Relaxed structures: I4/mmm WSi2(110) on P-4m2 Si3Ge(110) [diamond structure (100)]

5 cells of WSi2(110) on 3 of Si3Ge(110), with [001] along [1-1-1]; the film is strained by +2.7% and −0.5% in the plane and +0.1% along its normal. The learned potential PET-MAD placed the film on the substrate, for up to three pairs of terminations. DFT then relaxed up to 6 Å on each side of the interface, with the rest of the substrate held and the rest of the film rigid, and the same atoms of each slab alone.

The strained slab of I4/mmm WSi2(110) alone (60 Si and 30 W atoms), relaxed in r2SCAN+rVV10:
90
Lattice="5.4703 5.496 0 -10.9406 5.496 0 0 0 25.6" pbc="T T F"
Si -0.578 1.58 7.102
Si -3.23 2.267 7.101
Si 1.147 3.366 7.101
Si -3.86 4.878 7.102
Si -6.512 5.565 7.101
Si 0.516 5.977 7.102
Si -2.135 6.664 7.101
Si -7.142 8.175 7.102
Si -2.766 9.274 7.102
Si -5.418 9.961 7.101
W -5.733 3.023 7.243
W -1.357 4.122 7.243
W 3.02 5.221 7.243
W -9.015 6.32 7.243
W -4.639 7.419 7.243
W 0.285 2.473 9.421
Si -2.262 3.213 9.374
Si -4.827 3.931 9.373
Si 2.114 4.312 9.374
W -7.374 4.671 9.421
Si -0.451 5.03 9.373
Si -9.92 5.412 9.374
W -2.998 5.771 9.421
Si 3.925 6.13 9.373
Si -5.544 6.511 9.374
W 1.379 6.87 9.421
Si -8.109 7.229 9.373
Si -1.168 7.61 9.374
Si -3.733 8.328 9.373
W -6.28 9.068 9.421
Si -0.624 1.56 11.657
Si -3.181 2.288 11.657
W -5.732 3.023 11.662
Si 1.195 3.387 11.657
W -1.356 4.122 11.662
Si -3.906 4.858 11.657
W 3.021 5.222 11.662
Si -6.463 5.585 11.657
Si 0.47 5.957 11.657
W -9.014 6.321 11.662
Si -2.087 6.685 11.657
W -4.638 7.42 11.662
Si -7.188 8.155 11.657
Si -2.812 9.254 11.657
Si -5.369 9.982 11.657
W 0.285 2.474 13.923
Si -2.258 3.215 13.924
Si -4.825 3.931 13.924
Si 2.118 4.314 13.924
W -7.373 4.673 13.923
Si -0.449 5.03 13.924
Si -9.917 5.413 13.924
W -2.997 5.772 13.923
Si 3.927 6.129 13.924
Si -5.54 6.513 13.924
W 1.379 6.871 13.923
Si -8.108 7.228 13.924
Si -1.164 7.612 13.924
Si -3.731 8.327 13.924
W -6.279 9.069 13.923
W -5.73 3.025 16.127
W -1.354 4.124 16.127
W 3.022 5.223 16.127
W -9.013 6.322 16.127
W -4.636 7.421 16.127
Si -0.623 1.56 16.198
Si -3.178 2.289 16.197
Si 1.198 3.388 16.197
Si -3.905 4.858 16.198
Si -6.461 5.587 16.197
Si 0.471 5.957 16.198
Si -2.084 6.686 16.197
Si -7.187 8.156 16.198
Si -2.811 9.255 16.198
Si -5.367 9.983 16.197
W 0.291 2.473 18.318
W -7.367 4.671 18.318
W -2.991 5.77 18.318
W 1.385 6.869 18.318
W -6.273 9.068 18.318
Si -2.236 3.236 18.469
Si -4.845 3.909 18.463
Si 2.14 4.336 18.469
Si -0.468 5.008 18.463
Si -9.894 5.435 18.469
Si 3.908 6.107 18.463
Si -5.518 6.534 18.469
Si -8.127 7.206 18.463
Si -1.142 7.633 18.469
Si -3.751 8.305 18.463
